Relaxed structures from a DFT study of CCCHCHCHO adsorbed on Cu(111)

They can include metastable forms and reference structures, such as a clean host or a free molecule. Learned potentials proposed many of the starting structures, and made any amorphous part.

A slab (C5Cu64H3O), relaxed in rev-vdW-DF2 with the first 32 atoms held:
73
Lattice="10.2041 0 0 -5.102 8.837 0 0 0 25" pbc="T T F"
Cu 1.276 0.736 6
Cu 3.826 0.736 6
Cu 6.378 0.736 6
Cu 8.929 0.736 6
Cu 0 2.946 6
Cu 2.551 2.946 6
Cu 5.102 2.946 6
Cu 7.653 2.946 6
Cu -1.276 5.155 6
Cu 1.275 5.155 6
Cu 3.826 5.155 6
Cu 6.378 5.155 6
Cu -2.551 7.364 6
Cu 0 7.364 6
Cu 2.551 7.364 6
Cu 5.102 7.364 6
Cu 0 0 8.083
Cu 2.551 0 8.083
Cu 5.102 0 8.083
Cu 7.653 0 8.083
Cu -1.276 2.209 8.083
Cu 1.275 2.209 8.083
Cu 3.826 2.209 8.083
Cu 6.378 2.209 8.083
Cu -2.551 4.418 8.083
Cu 0 4.418 8.083
Cu 2.551 4.418 8.083
Cu 5.102 4.418 8.083
Cu -3.827 6.628 8.083
Cu -1.276 6.628 8.083
Cu 1.276 6.628 8.083
Cu 3.826 6.628 8.083
Cu -0.034 1.484 10.139
Cu 2.521 1.484 10.14
Cu 1.25 3.698 10.137
Cu -0.039 5.901 10.14
Cu 5.064 5.913 10.134
Cu 1.243 8.114 10.117
Cu 3.788 8.122 10.13
Cu 5.069 1.504 10.155
Cu 7.616 1.51 10.165
Cu -1.32 3.702 10.174
Cu 3.807 3.707 10.168
Cu 6.354 3.701 10.158
Cu -2.567 5.907 10.195
Cu 2.547 5.898 10.172
Cu -3.836 8.097 10.177
Cu -1.317 8.099 10.158
Cu 6.322 5.261 12.138
Cu 3.776 0.736 12.18
Cu 6.335 0.723 12.182
Cu 1.23 0.762 12.209
Cu 8.882 0.758 12.204
Cu -0.005 2.932 12.194
Cu 2.486 2.938 12.192
Cu 5.027 2.875 12.246
Cu 1.247 5.171 12.183
Cu -0.007 7.389 12.168
Cu 2.498 7.4 12.201
Cu 5.014 7.439 12.17
Cu 7.629 2.936 12.283
Cu -1.216 5.137 12.261
Cu 3.717 5.2 12.347
Cu -2.589 7.42 12.314
C 4.98 4.479 13.579
C 6.134 4.048 13.947
O -2.64 6.584 14.139
C 7.376 3.586 14.418
C -1.618 5.83 14.41
C -1.666 4.418 14.536
H -0.667 6.314 14.705
H 7.398 2.617 14.927
H -0.76 3.943 14.922

A slab (C5Cu64H3O), relaxed in rev-vdW-DF2 with the first 32 atoms held:
73
Lattice="10.2041 0 0 -5.102 8.837 0 0 0 25" pbc="T T F"
Cu 1.276 0.736 6
Cu 3.826 0.736 6
Cu 6.378 0.736 6
Cu 8.929 0.736 6
Cu 0 2.946 6
Cu 2.551 2.946 6
Cu 5.102 2.946 6
Cu 7.653 2.946 6
Cu -1.276 5.155 6
Cu 1.275 5.155 6
Cu 3.826 5.155 6
Cu 6.378 5.155 6
Cu -2.551 7.364 6
Cu 0 7.364 6
Cu 2.551 7.364 6
Cu 5.102 7.364 6
Cu 0 0 8.083
Cu 2.551 0 8.083
Cu 5.102 0 8.083
Cu 7.653 0 8.083
Cu -1.276 2.209 8.083
Cu 1.275 2.209 8.083
Cu 3.826 2.209 8.083
Cu 6.378 2.209 8.083
Cu -2.551 4.418 8.083
Cu 0 4.418 8.083
Cu 2.551 4.418 8.083
Cu 5.102 4.418 8.083
Cu -3.827 6.628 8.083
Cu -1.276 6.628 8.083
Cu 1.276 6.628 8.083
Cu 3.826 6.628 8.083
Cu -0.031 1.48 10.131
Cu 2.521 1.487 10.14
Cu 5.074 1.488 10.137
Cu 7.623 1.494 10.139
Cu 3.8 3.692 10.142
Cu -2.569 5.907 10.138
Cu -3.846 8.11 10.147
Cu -1.3 3.702 10.15
Cu 1.25 3.707 10.163
Cu 6.351 3.718 10.174
Cu -0.029 5.91 10.178
Cu 2.52 5.913 10.15
Cu 5.104 5.901 10.164
Cu -1.305 8.107 10.176
Cu 1.243 8.108 10.159
Cu 3.781 8.105 10.162
Cu 1.234 0.767 12.199
Cu 3.783 0.799 12.202
Cu 6.34 0.791 12.184
Cu 8.891 0.763 12.204
Cu -0.023 2.925 12.197
Cu 7.615 2.939 12.202
Cu 2.531 2.955 12.216
Cu 5.067 2.973 12.207
Cu -1.277 5.111 12.22
Cu 1.266 5.107 12.214
Cu 3.826 5.157 12.172
Cu 2.547 7.402 12.242
Cu 5.043 7.405 12.202
Cu -0.083 7.462 12.227
Cu 6.344 5.169 12.33
Cu -2.624 7.438 12.259
C -2.553 5.91 13.573
O 1.152 6.608 13.737
C -1.775 5.987 14.583
C 1.318 6.387 15.02
H 2.361 6.386 15.371
C -1.079 6.082 15.753
C 0.312 6.184 15.952
H -1.695 6.044 16.661
H 0.659 6.111 16.985

A slab (C5Cu64H3O), relaxed in rev-vdW-DF2 with the first 32 atoms held:
73
Lattice="10.2041 0 0 -5.102 8.837 0 0 0 25" pbc="T T F"
Cu 1.276 0.736 6
Cu 3.826 0.736 6
Cu 6.378 0.736 6
Cu 8.929 0.736 6
Cu 0 2.946 6
Cu 2.551 2.946 6
Cu 5.102 2.946 6
Cu 7.653 2.946 6
Cu -1.276 5.155 6
Cu 1.275 5.155 6
Cu 3.826 5.155 6
Cu 6.378 5.155 6
Cu -2.551 7.364 6
Cu 0 7.364 6
Cu 2.551 7.364 6
Cu 5.102 7.364 6
Cu 0 0 8.083
Cu 2.551 0 8.083
Cu 5.102 0 8.083
Cu 7.653 0 8.083
Cu -1.276 2.209 8.083
Cu 1.275 2.209 8.083
Cu 3.826 2.209 8.083
Cu 6.378 2.209 8.083
Cu -2.551 4.418 8.083
Cu 0 4.418 8.083
Cu 2.551 4.418 8.083
Cu 5.102 4.418 8.083
Cu -3.827 6.628 8.083
Cu -1.276 6.628 8.083
Cu 1.276 6.628 8.083
Cu 3.826 6.628 8.083
Cu 2.515 1.483 10.14
Cu 5.073 1.492 10.125
Cu -1.303 3.692 10.134
Cu 1.252 3.696 10.134
Cu 6.35 3.71 10.147
Cu -0.025 5.909 10.133
Cu 5.073 5.902 10.149
Cu 1.236 8.114 10.131
Cu 3.791 8.126 10.149
Cu -0.025 1.468 10.189
Cu 7.641 1.474 10.164
Cu 3.803 3.714 10.163
Cu -2.591 5.92 10.164
Cu 2.552 5.894 10.176
Cu -3.855 8.127 10.198
Cu -1.333 8.107 10.166
Cu 4.959 7.406 12.146
Cu 3.819 0.774 12.18
Cu 6.318 0.753 12.196
Cu 5.072 2.928 12.189
Cu -0.03 3.007 12.177
Cu 2.515 2.99 12.175
Cu 7.631 2.96 12.182
Cu 6.376 5.104 12.234
Cu -1.288 5.165 12.184
Cu 1.23 5.174 12.202
Cu -0.051 7.375 12.204
Cu 2.429 7.385 12.172
Cu 1.314 0.826 12.264
Cu 8.848 0.778 12.3
Cu -2.561 7.386 12.302
Cu 3.757 5.133 12.355
C 5.005 5.873 13.602
C 5.955 6.656 13.973
O 9.557 0.278 14.11
C 0.502 0.82 14.401
C -3.231 7.512 14.424
C 1.71 0.098 14.544
H 0.527 1.89 14.684
H 2.565 0.66 14.928
H -2.373 7.061 14.931

A slab (C5Cu64H3O), relaxed in rev-vdW-DF2 with the first 32 atoms held:
73
Lattice="10.2041 0 0 -5.102 8.837 0 0 0 25" pbc="T T F"
Cu 1.276 0.736 6
Cu 3.826 0.736 6
Cu 6.378 0.736 6
Cu 8.929 0.736 6
Cu 0 2.946 6
Cu 2.551 2.946 6
Cu 5.102 2.946 6
Cu 7.653 2.946 6
Cu -1.276 5.155 6
Cu 1.275 5.155 6
Cu 3.826 5.155 6
Cu 6.378 5.155 6
Cu -2.551 7.364 6
Cu 0 7.364 6
Cu 2.551 7.364 6
Cu 5.102 7.364 6
Cu 0 0 8.083
Cu 2.551 0 8.083
Cu 5.102 0 8.083
Cu 7.653 0 8.083
Cu -1.276 2.209 8.083
Cu 1.275 2.209 8.083
Cu 3.826 2.209 8.083
Cu 6.378 2.209 8.083
Cu -2.551 4.418 8.083
Cu 0 4.418 8.083
Cu 2.551 4.418 8.083
Cu 5.102 4.418 8.083
Cu -3.827 6.628 8.083
Cu -1.276 6.628 8.083
Cu 1.276 6.628 8.083
Cu 3.826 6.628 8.083
Cu 2.523 1.492 10.143
Cu 5.075 1.489 10.145
Cu -2.578 5.906 10.14
Cu -0.022 5.908 10.13
Cu 2.521 5.906 10.136
Cu 5.069 5.904 10.137
Cu -3.858 8.114 10.145
Cu -1.302 8.116 10.148
Cu 3.794 8.112 10.138
Cu -0.032 1.506 10.169
Cu 7.621 1.494 10.152
Cu -1.305 3.688 10.185
Cu 1.228 3.695 10.169
Cu 3.817 3.685 10.167
Cu 6.349 3.692 10.153
Cu 1.241 8.142 10.177
Cu 1.251 0.733 12.192
Cu 3.757 0.73 12.189
Cu 8.898 0.708 12.165
Cu 2.525 2.964 12.191
Cu 7.636 3.022 12.223
Cu -1.301 5.222 12.175
Cu 1.25 5.198 12.196
Cu 3.784 5.179 12.204
Cu 6.333 5.209 12.181
Cu -2.594 7.378 12.219
Cu -0.043 7.382 12.206
Cu 2.513 7.375 12.209
Cu 5.062 7.376 12.209
Cu 6.319 0.725 12.289
Cu 0.006 2.981 12.309
Cu 5.033 2.967 12.3
C 6.362 2.196 13.591
O -0.551 2.725 14.207
C 6.875 2.596 14.683
C -0.492 3.388 15.29
H 0.454 3.899 15.553
C 7.324 3.089 15.883
C -1.581 3.502 16.179
H 6.564 3.213 16.663
H -1.393 3.973 17.144

A slab (C5Cu64H3O), relaxed in rev-vdW-DF2 with the first 32 atoms held:
73
Lattice="10.2041 0 0 -5.102 8.837 0 0 0 25" pbc="T T F"
Cu 1.276 0.736 6
Cu 3.826 0.736 6
Cu 6.378 0.736 6
Cu 8.929 0.736 6
Cu 0 2.946 6
Cu 2.551 2.946 6
Cu 5.102 2.946 6
Cu 7.653 2.946 6
Cu -1.276 5.155 6
Cu 1.275 5.155 6
Cu 3.826 5.155 6
Cu 6.378 5.155 6
Cu -2.551 7.364 6
Cu 0 7.364 6
Cu 2.551 7.364 6
Cu 5.102 7.364 6
Cu 0 0 8.083
Cu 2.551 0 8.083
Cu 5.102 0 8.083
Cu 7.653 0 8.083
Cu -1.276 2.209 8.083
Cu 1.275 2.209 8.083
Cu 3.826 2.209 8.083
Cu 6.378 2.209 8.083
Cu -2.551 4.418 8.083
Cu 0 4.418 8.083
Cu 2.551 4.418 8.083
Cu 5.102 4.418 8.083
Cu -3.827 6.628 8.083
Cu -1.276 6.628 8.083
Cu 1.276 6.628 8.083
Cu 3.826 6.628 8.083
Cu 7.633 1.49 10.142
Cu 6.336 3.701 10.136
Cu -2.582 5.901 10.133
Cu -0.019 5.903 10.123
Cu 2.52 5.899 10.121
Cu 5.065 5.912 10.134
Cu -1.302 8.114 10.143
Cu -0.015 1.495 10.215
Cu 2.512 1.48 10.169
Cu 5.086 1.499 10.167
Cu -1.293 3.683 10.165
Cu 1.228 3.689 10.152
Cu 3.821 3.68 10.178
Cu -3.858 8.135 10.17
Cu 1.247 8.137 10.161
Cu 3.793 8.135 10.154
Cu 7.611 3.071 12.137
Cu 3.793 0.72 12.178
Cu 8.902 0.729 12.231
Cu 2.507 2.99 12.17
Cu -1.301 5.211 12.172
Cu 1.242 5.185 12.194
Cu 3.775 5.184 12.2
Cu 6.319 5.221 12.178
Cu -2.568 7.348 12.196
Cu 2.511 7.344 12.178
Cu -0.039 7.352 12.19
Cu 5.049 7.362 12.196
Cu 1.287 0.677 12.314
Cu 6.318 0.669 12.26
Cu -0.017 3.005 12.315
Cu 5 2.984 12.363
C 6.281 2.289 13.609
C 7.431 1.805 13.93
O 1.399 1.011 14.303
C 8.756 1.459 14.263
C -0.451 2.509 14.438
C 0.921 2.179 14.554
H 8.961 0.481 14.716
H -0.775 3.5 14.77
H 1.611 2.965 14.923
